Relaxed crystal structures

K2OsBr4F2 (I4/mmm), relaxed in r2SCAN+rVV10:
{"group": "I4/mmm", "cell": {"a": 7.334, "c": 8.63}, "sites": [["K", "4d", 0, 0.5, 0.25], ["Os", "2a", 0, 0, 0], ["Br", "8h", 0.2419, 0.2419, 0], ["F", "4e", 0, 0, 0.2203]]}

ThOs2Si2 (I4/mmm), relaxed in r2SCAN+rVV10:
{"group": "I4/mmm", "cell": {"a": 4.213, "c": 9.733}, "sites": [["Th", "2a", 0, 0, 0], ["Os", "4d", 0, 0.5, 0.25], ["Si", "4e", 0, 0, 0.3684]]}

Ti2Os (I4/mmm), relaxed in r2SCAN+rVV10:
{"group": "I4/mmm", "cell": {"a": 3.087, "c": 9.569}, "sites": [["Os", "2a", 0, 0, 0], ["Ti", "4e", 0, 0, 0.3435]]}

Ti2Os2Be (I4/mmm), relaxed in r2SCAN+rVV10:
{"group": "I4/mmm", "cell": {"a": 3.076, "c": 14.594}, "sites": [["Be", "2a", 0, 0, 0], ["Os", "4e", 0, 0, 0.4074], ["Ti", "4e", 0, 0, 0.1846]]}

V2Os (I4/mmm), relaxed in r2SCAN+rVV10:
{"group": "I4/mmm", "cell": {"a": 2.968, "c": 9.013}, "sites": [["Os", "2a", 0, 0, 0], ["V", "4e", 0, 0, 0.331]]}
